Relaxed structures: P6/mmm LaZn5(10-10) on Fd-3m Ge(110)

3 cells of LaZn5(10-10) on 3 of Ge(110), with [1-213] along [1-1-2]; the film is strained by +4.6% and −4.3% in the plane and +0.5% along its normal. The learned potential PET-MAD placed the film on the substrate, for up to three pairs of terminations. DFT then relaxed up to 6 Å on each side of the interface, with the rest of the substrate held and the rest of the film rigid, and the same atoms of each slab alone.

The interface (66 Ge, 6 H, 9 La and 45 Zn atoms), relaxed in r2SCAN+rVV10:
126
Lattice="4.0008 5.658 0 -8.0016 5.658 0 0 0 50.4" pbc="T T F"
H 0.011 1.942 7.33
H -6 5.136 7.326
H -1.999 5.136 7.326
H 2.002 5.136 7.326
H -3.99 7.6 7.33
H 0.011 7.6 7.33
Ge -3.997 2.852 8.572
Ge 0.004 2.852 8.572
Ge -1.997 4.229 8.572
Ge 2.004 4.229 8.572
Ge -3.997 8.509 8.572
Ge -1.997 9.887 8.572
Ge 0.004 1.418 10.543
Ge -5.998 5.659 10.543
Ge -1.997 5.659 10.543
Ge 2.004 5.659 10.543
Ge -3.997 7.076 10.543
Ge 0.004 7.076 10.543
Ge -3.999 2.829 12.546
Ge 0.002 2.829 12.546
Ge -5.999 4.246 12.545
Ge -1.998 4.246 12.545
Ge 2.003 4.246 12.545
Ge -3.999 8.487 12.546
Ge 0 1.415 14.546
Ge -6.001 5.658 14.546
Ge -2 5.658 14.546
Ge 2 5.658 14.546
Ge -4.001 7.072 14.546
Ge 0 7.072 14.546
Ge -4.001 2.829 16.547
Ge 0 2.829 16.547
Ge -6.001 4.244 16.547
Ge -2 4.244 16.547
Ge 2 4.244 16.547
Ge -4.001 8.487 16.547
Ge 0 1.415 18.547
Ge -6.001 5.658 18.547
Ge -2 5.658 18.547
Ge 2 5.658 18.547
Ge -4.001 7.072 18.547
Ge 0 7.072 18.547
Ge -4.001 2.829 20.547
Ge 0 2.829 20.547
Ge -6.001 4.244 20.547
Ge -2 4.244 20.547
Ge 2 4.244 20.547
Ge -4.001 8.487 20.547
Ge 0 1.415 22.548
Ge -6.001 5.658 22.548
Ge -2 5.658 22.548
Ge 2 5.658 22.548
Ge -4.001 7.072 22.548
Ge 0 7.072 22.548
Ge -1.998 4.227 24.52
Ge -4.018 8.498 24.527
Ge 0.007 8.477 24.55
Ge -2.017 9.899 24.535
Ge -0.012 2.821 24.555
Ge 1.994 4.239 24.551
Ge -6.045 5.694 26.507
Ge -2.019 5.679 26.463
Ge 0.035 7.029 26.537
Ge -3.997 7.062 26.491
Ge -0.067 1.467 26.611
Ge 2.029 5.564 26.619
Ge -6.097 4.36 28.532
Ge -0.232 2.953 28.629
Ge -2.202 4.572 28.633
Ge 0.107 8.366 28.568
Ge 2.152 4.093 28.66
Ge -3.847 8.137 28.693
La 0.21 5.468 30.6
Zn -3.093 6.304 30.568
La -6.451 7.124 30.568
Zn -1.739 2.461 30.716
Zn -4.579 10.153 30.826
La -1.215 9.08 31.057
Zn -2.401 4.441 32.287
Zn 2.843 6.337 32.345
Zn -3.975 8.136 32.334
Zn -4.483 5.769 33.035
Zn -0.445 3.01 33.062
Zn 2.088 3.972 33.078
Zn -1.886 6.786 33.068
Zn -3.208 10.506 33.149
Zn 0.859 7.762 33.185
Zn 0.106 5.376 33.84
Zn -6.472 7.235 33.808
Zn -1.191 9.122 34.087
Zn 0.837 3.479 35.427
La -2.505 4.42 35.477
Zn -5.866 5.392 35.467
La 2.82 6.303 35.465
Zn -0.507 7.21 35.475
La -3.867 8.173 35.476
Zn 0.147 5.358 37.002
Zn -6.521 7.244 37.002
Zn -1.186 9.13 37.002
Zn -0.519 2.997 37.803
Zn 2.148 3.942 37.807
Zn -4.52 5.828 37.807
Zn -1.852 6.769 37.803
Zn 0.815 7.714 37.807
Zn -3.186 10.541 37.803
Zn -2.521 4.412 38.58
Zn 2.813 6.298 38.58
Zn -3.855 8.184 38.58
La 0.149 5.352 40.08
La -6.519 7.238 40.08
La -1.185 9.124 40.08
Zn -1.857 2.524 40.154
Zn -3.191 6.296 40.154
Zn -4.524 10.068 40.154
Zn -2.52 4.409 41.915
Zn 2.815 6.295 41.915
Zn -3.853 8.181 41.915
Zn -0.436 3.025 42.304
Zn 2.057 3.906 42.301
Zn -4.611 5.792 42.301
Zn -1.769 6.797 42.304
Zn 0.724 7.678 42.301
Zn -3.103 10.569 42.304
Zn 0.145 5.351 43.133
Zn -6.523 7.237 43.133
Zn -1.188 9.123 43.133

The strained slab of P6/mmm LaZn5(10-10) alone (9 La and 45 Zn atoms), relaxed in r2SCAN+rVV10:
54
Lattice="4.0008 5.658 0 -8.0016 5.658 0 0 0 25.6" pbc="T T F"
Zn -1.858 2.518 6.614
Zn -3.186 6.293 6.614
Zn -4.511 10.067 6.614
La 0.13 5.342 6.716
La -6.538 7.223 6.716
La -1.204 9.112 6.716
Zn -2.537 4.4 8.086
Zn 2.796 6.285 8.087
Zn -3.874 8.171 8.088
Zn -0.47 3.007 8.884
Zn 2.081 3.909 8.879
Zn -4.586 5.794 8.882
Zn -1.804 6.78 8.886
Zn 0.748 7.681 8.884
Zn -3.136 10.551 8.889
Zn 0.146 5.346 9.8
Zn -6.522 7.233 9.8
Zn -1.188 9.118 9.802
La -2.52 4.401 11.231
La 2.815 6.287 11.231
La -3.853 8.173 11.232
Zn 0.808 3.459 11.267
Zn -5.859 5.346 11.267
Zn -0.525 7.231 11.267
Zn 0.147 5.347 12.797
Zn -6.521 7.233 12.797
Zn -1.187 9.119 12.797
Zn -0.519 2.987 13.597
Zn 2.148 3.931 13.601
Zn -4.52 5.817 13.601
Zn -1.853 6.759 13.597
Zn 0.814 7.703 13.601
Zn -3.186 10.531 13.597
Zn -2.521 4.402 14.374
Zn 2.813 6.288 14.374
Zn -3.855 8.174 14.374
Zn -1.857 2.514 15.948
La 0.148 5.342 15.874
Zn -3.191 6.286 15.948
La -6.52 7.228 15.874
La -1.185 9.114 15.874
Zn -4.524 10.058 15.948
Zn -2.52 4.399 17.709
Zn 2.814 6.285 17.709
Zn -3.854 8.171 17.709
Zn -0.436 3.014 18.098
Zn 2.057 3.896 18.096
Zn -4.611 5.782 18.096
Zn -1.77 6.786 18.098
Zn 0.723 7.668 18.096
Zn -3.103 10.558 18.098
Zn 0.145 5.34 18.927
Zn -6.523 7.226 18.927
Zn -1.189 9.113 18.927

The interface (66 Ge, 6 H, 9 La and 45 Zn atoms), relaxed in r2SCAN+rVV10:
126
Lattice="4.0008 5.658 0 -8.0016 5.658 0 0 0 50.4" pbc="T T F"
H 0.011 1.942 7.494
H -6 5.136 7.49
H -1.999 5.136 7.49
H 2.002 5.136 7.49
H -3.99 7.6 7.494
H 0.011 7.6 7.494
Ge -3.997 2.852 8.736
Ge 0.004 2.852 8.736
Ge -1.997 4.229 8.736
Ge 2.004 4.229 8.736
Ge -3.997 8.509 8.736
Ge -1.997 9.887 8.736
Ge 0.004 1.418 10.707
Ge -5.998 5.659 10.708
Ge -1.997 5.659 10.708
Ge 2.004 5.659 10.708
Ge -3.997 7.076 10.707
Ge 0.004 7.076 10.707
Ge -3.999 2.829 12.71
Ge 0.002 2.829 12.71
Ge -5.999 4.246 12.71
Ge -1.998 4.246 12.71
Ge 2.003 4.246 12.71
Ge -3.999 8.487 12.71
Ge 0 1.415 14.71
Ge -6.001 5.658 14.71
Ge -2 5.658 14.71
Ge 2 5.658 14.71
Ge -4.001 7.072 14.71
Ge 0 7.072 14.71
Ge -4.001 2.829 16.711
Ge 0 2.829 16.711
Ge -6.001 4.244 16.711
Ge -2 4.244 16.711
Ge 2 4.244 16.711
Ge -4.001 8.487 16.711
Ge 0 1.415 18.711
Ge -6.001 5.658 18.711
Ge -2 5.658 18.711
Ge 2 5.658 18.711
Ge -4.001 7.072 18.711
Ge 0 7.072 18.711
Ge -4.001 2.829 20.712
Ge 0 2.829 20.712
Ge -6.001 4.244 20.712
Ge -2 4.244 20.712
Ge 2 4.244 20.712
Ge -4.001 8.487 20.712
Ge 0 1.415 22.712
Ge -6.001 5.658 22.712
Ge -2 5.658 22.712
Ge 2 5.658 22.712
Ge -4.001 7.072 22.712
Ge 0 7.072 22.712
Ge -0.015 2.815 24.686
Ge -2.013 4.245 24.7
Ge 1.957 4.266 24.735
Ge -4.036 8.525 24.659
Ge -0.015 8.489 24.736
Ge -2.007 9.901 24.737
Ge -0.001 1.361 26.639
Ge -4.051 7.093 26.615
Ge -2.04 5.685 26.68
Ge -6.016 5.583 26.82
Ge 1.961 5.664 26.769
Ge -0.022 7.122 26.796
Ge -0.094 2.849 28.532
Ge -4.138 8.565 28.567
Ge -2.021 4.317 28.711
Ge 1.819 4.505 28.983
Ge -0.015 8.305 29.06
Ge -1.986 9.888 29.051
Zn -4.874 6.459 29.646
Zn -0.518 5.837 30.062
Zn 0.955 1.962 30.442
La 2.176 6.824 31.299
Zn -6.32 5.6 31.503
La -4.275 8.787 31.506
La -3.042 4.819 31.562
Zn -1.066 7.782 31.573
Zn 0.372 4.019 31.691
Zn 0.939 2.025 33.063
Zn -0.353 5.872 33.085
Zn -1.659 9.582 33.169
Zn 1.734 4.461 33.815
Zn -4.992 6.329 33.83
Zn -2.405 7.22 33.842
Zn 0.379 8.181 33.819
Zn -1.059 3.488 33.861
Zn -3.667 11.039 33.865
Zn 2.351 6.79 34.639
Zn -3.053 4.883 34.704
Zn -4.313 8.683 34.669
La 0.999 2.066 36.203
Zn -2.335 3.013 36.205
Zn 2.999 4.899 36.205
La -0.335 5.838 36.203
Zn -3.669 6.785 36.205
La -1.668 9.61 36.203
Zn -3.002 4.901 37.757
Zn 2.332 6.787 37.757
Zn -4.336 8.673 37.757
Zn -1.013 3.481 38.525
Zn 1.674 4.432 38.526
Zn -4.994 6.318 38.526
Zn -2.347 7.253 38.525
Zn 0.341 8.204 38.526
Zn -3.681 11.025 38.525
Zn 0.994 2.069 39.305
Zn -0.339 5.841 39.305
Zn -1.673 9.613 39.305
Zn 0.324 3.954 40.799
Zn -6.344 5.84 40.799
Zn -1.01 7.726 40.799
La -3.005 4.897 40.906
La 2.329 6.783 40.906
La -4.339 8.669 40.906
Zn 0.995 2.067 42.519
Zn -0.339 5.839 42.519
Zn -1.673 9.611 42.519
Zn -3.564 2.577 42.935
Zn -1.119 3.44 42.94
Zn 1.77 4.463 42.935
Zn -4.898 6.349 42.935
Zn -2.453 7.212 42.94
Zn -3.787 10.984 42.94

The strained slab of P6/mmm LaZn5(10-10) alone (9 La and 45 Zn atoms), relaxed in r2SCAN+rVV10:
54
Lattice="4.0008 5.658 0 -8.0016 5.658 0 0 0 26.88" pbc="T T F"
Zn -5.09 6.441 6.756
Zn -0.54 5.999 7.23
Zn 0.951 2.198 7.288
Zn 0.179 4.041 8.598
La -3.103 4.818 8.64
La -4.206 8.753 8.594
Zn -6.56 5.77 8.686
La 2.257 6.769 8.701
Zn -0.958 7.842 8.722
Zn 1.012 2.141 10.137
Zn -0.423 5.845 10.236
Zn -1.698 9.658 10.22
Zn -1.079 3.461 10.912
Zn 1.658 4.459 10.872
Zn -5.002 6.372 10.866
Zn -2.428 7.261 10.885
Zn 0.33 8.208 10.963
Zn -3.778 11.069 10.971
Zn -3.045 4.918 11.784
Zn 2.252 6.788 11.812
Zn -4.392 8.694 11.77
La 0.943 2.083 13.31
Zn -2.391 3.031 13.312
Zn 2.943 4.917 13.312
La -0.391 5.855 13.31
Zn -3.725 6.803 13.312
La -1.725 9.627 13.31
Zn -3.058 4.918 14.864
Zn 2.276 6.804 14.864
Zn -4.392 8.69 14.864
Zn -1.07 3.498 15.632
Zn 1.618 4.449 15.633
Zn -5.05 6.335 15.633
Zn -2.403 7.27 15.632
Zn 0.284 8.221 15.633
Zn -3.737 11.042 15.632
Zn 0.938 2.087 16.412
Zn -0.396 5.859 16.412
Zn -1.729 9.631 16.412
Zn 0.268 3.971 17.906
Zn -6.4 5.857 17.906
Zn -1.066 7.743 17.906
La -3.061 4.914 18.013
La 2.273 6.8 18.013
La -4.395 8.686 18.013
Zn 0.938 2.085 19.626
Zn -0.395 5.857 19.626
Zn -1.729 9.629 19.626
Zn -3.62 2.595 20.042
Zn -1.176 3.458 20.047
Zn 1.714 4.481 20.042
Zn -4.954 6.367 20.042
Zn -2.509 7.23 20.047
Zn -3.843 11.002 20.047

The interface (66 Ge, 6 H, 9 La and 45 Zn atoms), relaxed in r2SCAN+rVV10:
126
Lattice="4.0008 5.658 0 -8.0016 5.658 0 0 0 50.4" pbc="T T F"
H 0.011 1.942 7.578
H -6 5.136 7.574
H -1.999 5.136 7.574
H 2.002 5.136 7.574
H -3.99 7.6 7.578
H 0.011 7.6 7.578
Ge -3.997 2.852 8.819
Ge 0.004 2.852 8.819
Ge -1.997 4.229 8.819
Ge 2.004 4.229 8.819
Ge -3.997 8.509 8.819
Ge -1.997 9.887 8.819
Ge 0.004 1.418 10.79
Ge -5.998 5.659 10.791
Ge -1.997 5.659 10.791
Ge 2.004 5.659 10.791
Ge -3.997 7.076 10.79
Ge 0.004 7.076 10.79
Ge -3.999 2.829 12.793
Ge 0.002 2.829 12.793
Ge -5.999 4.246 12.793
Ge -1.998 4.246 12.793
Ge 2.003 4.246 12.793
Ge -3.999 8.487 12.793
Ge 0 1.415 14.794
Ge -6.001 5.658 14.794
Ge -2 5.658 14.794
Ge 2 5.658 14.794
Ge -4.001 7.072 14.794
Ge 0 7.072 14.794
Ge -4.001 2.829 16.794
Ge 0 2.829 16.794
Ge -6.001 4.244 16.794
Ge -2 4.244 16.794
Ge 2 4.244 16.794
Ge -4.001 8.487 16.794
Ge 0 1.415 18.795
Ge -6.001 5.658 18.795
Ge -2 5.658 18.795
Ge 2 5.658 18.795
Ge -4.001 7.072 18.795
Ge 0 7.072 18.795
Ge -4.001 2.829 20.795
Ge 0 2.829 20.795
Ge -6.001 4.244 20.795
Ge -2 4.244 20.795
Ge 2 4.244 20.795
Ge -4.001 8.487 20.795
Ge 0 1.415 22.795
Ge -6.001 5.658 22.795
Ge -2 5.658 22.795
Ge 2 5.658 22.795
Ge -4.001 7.072 22.795
Ge 0 7.072 22.795
Ge 0.002 2.82 24.8
Ge -6.003 4.25 24.805
Ge -1.998 4.224 24.769
Ge 1.992 4.251 24.799
Ge -4.01 8.506 24.769
Ge -0.005 8.48 24.804
Ge -1.991 5.671 26.728
Ge -4.021 7.057 26.727
Ge -0.026 1.447 26.825
Ge 2.016 5.624 26.824
Ge -6.043 5.676 26.8
Ge 0.031 7.053 26.799
Ge -5.995 4.262 28.822
Ge -2.041 4.428 28.846
Ge -3.974 8.3 28.846
Ge -0.021 8.464 28.82
Ge 0.024 2.745 28.932
Ge 1.959 4.324 28.93
Zn -3.014 6.364 30.399
Zn -2.006 2.375 30.55
Zn -4.021 10.351 30.551
Zn -5.637 5.568 31.107
Zn -0.393 7.159 31.108
Zn 0.238 1.431 31.228
Zn 1.735 5.636 31.228
Zn -1.167 4.763 31.448
Zn -4.865 7.963 31.451
Zn -3.678 4.066 31.628
Zn -2.353 8.66 31.628
Zn 0.986 3.534 32.355
Zn 0.275 5.557 33.517
Zn -6.309 7.169 33.52
La -1.767 2.519 33.645
La -3.017 6.362 33.642
La -4.262 10.206 33.645
Zn -1.015 9.191 33.69
Zn 0.986 3.534 35.114
Zn -5.672 5.449 35.217
Zn -0.36 7.275 35.216
Zn 0.318 1.175 35.988
Zn -3.683 4.006 35.992
Zn -1.016 4.947 35.988
Zn 1.651 5.892 35.992
Zn -5.017 7.778 35.992
Zn -2.35 8.719 35.988
Zn -1.685 2.591 36.792
Zn -3.019 6.363 36.792
Zn -4.353 10.135 36.792
La 0.984 3.53 38.309
Zn -2.355 4.476 38.295
La -5.684 5.416 38.309
Zn 2.98 6.362 38.295
La -0.35 7.302 38.309
Zn -3.688 8.248 38.295
Zn -1.685 2.592 39.795
Zn -3.018 6.364 39.795
Zn -4.352 10.136 39.795
Zn -3.642 4.021 40.648
Zn 1.692 5.907 40.648
Zn -4.976 7.793 40.648
Zn 0.261 1.157 40.656
Zn -1.072 4.929 40.656
Zn -2.406 8.701 40.656
Zn 0.976 3.532 41.421
Zn -5.692 5.418 41.421
Zn -0.358 7.304 41.421
La -1.693 2.585 42.903
Zn 0.307 5.415 42.899
La -3.026 6.357 42.903
Zn -6.361 7.301 42.899
Zn -1.027 9.187 42.899
La -4.36 10.129 42.903

The strained slab of P6/mmm LaZn5(10-10) alone (9 La and 45 Zn atoms), relaxed in r2SCAN+rVV10:
54
Lattice="4.0008 5.658 0 -8.0016 5.658 0 0 0 25.6" pbc="T T F"
Zn -1.688 2.588 6.615
Zn -3.022 6.36 6.615
Zn -4.355 10.132 6.615
Zn 0.233 1.148 7.427
Zn -3.607 4.028 7.428
Zn -1.101 4.92 7.427
Zn 1.727 5.914 7.428
Zn -4.941 7.8 7.428
Zn -2.434 8.692 7.427
Zn 0.981 3.531 7.776
Zn -5.688 5.417 7.776
Zn -0.353 7.303 7.776
Zn 0.313 5.418 9.595
Zn -6.355 7.304 9.595
Zn -1.021 9.19 9.595
La -1.686 2.589 9.711
La -3.02 6.361 9.711
La -4.354 10.133 9.711
Zn 0.981 3.533 11.185
Zn -5.687 5.418 11.185
Zn -0.352 7.304 11.185
Zn 0.314 1.174 12.007
Zn -3.687 4.005 12.011
Zn -1.02 4.946 12.007
Zn 1.648 5.891 12.011
Zn -5.02 7.777 12.011
Zn -2.353 8.718 12.007
Zn -1.689 2.59 12.811
Zn -3.023 6.362 12.811
Zn -4.356 10.134 12.811
La 0.98 3.53 14.328
Zn -2.358 4.475 14.313
La -5.688 5.415 14.328
Zn 2.976 6.361 14.313
La -0.354 7.301 14.328
Zn -3.692 8.247 14.313
Zn -1.688 2.591 15.814
Zn -3.022 6.364 15.814
Zn -4.356 10.136 15.814
Zn 0.258 1.156 16.675
Zn -3.646 4.02 16.666
Zn -1.076 4.928 16.675
Zn 1.689 5.906 16.666
Zn -4.979 7.792 16.666
Zn -2.41 8.7 16.675
Zn 0.972 3.531 17.44
Zn -5.696 5.417 17.44
Zn -0.361 7.303 17.44
La -1.696 2.584 18.922
Zn 0.303 5.414 18.918
La -3.03 6.356 18.922
Zn -6.365 7.3 18.918
Zn -1.03 9.186 18.918
La -4.364 10.128 18.922
